Relaxed point defects in MnFe2Si (Fm-3m)

Each is one defect in a periodic cell, named by the atoms that it adds and removes. Nearby atoms may have rearranged, and its site needn't be the most stable one. Unless it was free, the lattice is the bulk crystal's, which may come from another functional.

One Fe vacancy (Fe43Mn22Si22, net moment 0.3 μB), relaxed in r2SCAN:
87
Lattice="-8.3394 5.5596 -2.7798 5.5795 -2.7599 -8.3593 -8.3593 -5.5795 -2.7599" pbc="T T T"
Fe -6.967 -4.169 -12.494
Mn -11.031 -2.685 -11.212
Mn -8.431 -0.093 -11.219
Si -2.767 -8.327 -11.11
Si -5.568 -5.549 -11.129
Si -8.354 -2.764 -11.128
Mn -5.536 -2.78 -11.119
Si -5.543 0.014 -11.134
Mn -2.677 -5.656 -11.03
Fe -4.199 -6.932 -9.755
Fe -6.937 -4.143 -9.75
Fe -1.367 -4.111 -9.752
Fe -4.139 -1.364 -9.76
Fe -6.955 1.385 -9.782
Fe -1.35 1.391 -9.77
Fe -4.17 -4.194 -9.718
Fe 1.38 -4.182 -9.733
Fe -12.53 -1.412 -9.713
Fe -9.714 -1.37 -9.7
Fe -6.964 -1.401 -9.728
Fe -1.387 -1.389 -9.731
Fe -4.168 1.395 -9.732
Si -2.769 -5.577 -8.353
Si -5.553 -2.777 -8.351
Si 0.008 -2.772 -8.354
Mn 2.781 -2.777 -8.362
Mn -5.548 0.013 -8.35
Si -2.763 0.01 -8.356
Si -5.568 2.785 -8.373
Mn -5.569 -5.564 -8.34
Si -11.138 -2.765 -8.31
Mn -8.343 -2.782 -8.332
Mn -2.776 -2.769 -8.342
Mn -11.139 -0.003 -8.319
Si -8.331 0.005 -8.336
Mn 0.013 0.02 -8.348
Fe -4.149 -4.16 -6.974
Fe -6.928 -1.376 -6.967
Fe -1.367 -1.366 -6.974
Fe 1.374 -1.398 -6.951
Fe -9.712 1.399 -6.959
Fe -4.109 1.463 -7.018
Fe -9.728 -4.157 -6.948
Fe -6.968 -4.188 -6.938
Fe -1.409 -4.199 -6.942
Fe -12.53 -1.36 -6.916
Fe -9.753 -1.41 -6.909
Fe -4.186 -1.4 -6.934
Fe -6.963 1.373 -6.933
Fe -1.401 1.402 -6.949
Si -5.563 -5.569 -5.555
Mn -5.561 -2.79 -5.556
Si -2.781 -2.789 -5.559
Mn 0 -2.783 -5.573
Si -5.558 -0.002 -5.554
Mn -2.783 0.016 -5.569
Si 0.004 0.017 -5.574
Si -8.332 2.788 -5.561
Mn -5.548 2.791 -5.571
Mn -11.132 -2.787 -5.534
Si -8.342 -2.787 -5.549
Si -11.113 -0.017 -5.536
Mn -8.336 -0.017 -5.543
Mn -14.01 0.084 -5.446
Fe -6.944 -4.17 -4.215
Fe -4.159 -1.382 -4.177
Fe -1.409 -1.405 -4.162
Fe 1.41 -1.364 -4.201
Fe -12.459 1.388 -4.168
Fe -9.735 1.365 -4.151
Fe -6.931 1.408 -4.185
Fe -4.184 1.384 -4.152
Fe -6.957 4.17 -4.155
Fe -9.758 -4.204 -4.132
Fe -4.196 -4.192 -4.135
Fe -9.699 -1.414 -4.143
Fe -6.965 -1.42 -4.141
Si -5.578 -2.804 -2.759
Mn -2.781 -2.788 -2.772
Si -8.34 -0.01 -2.774
Mn -5.565 -0.006 -2.773
Si -2.781 0.001 -2.776
Mn 0.003 0.005 -2.797
Mn -8.342 2.779 -2.78
Si -5.553 2.782 -2.785
Fe -1.366 -1.367 -1.406
Fe -4.157 1.409 -1.404
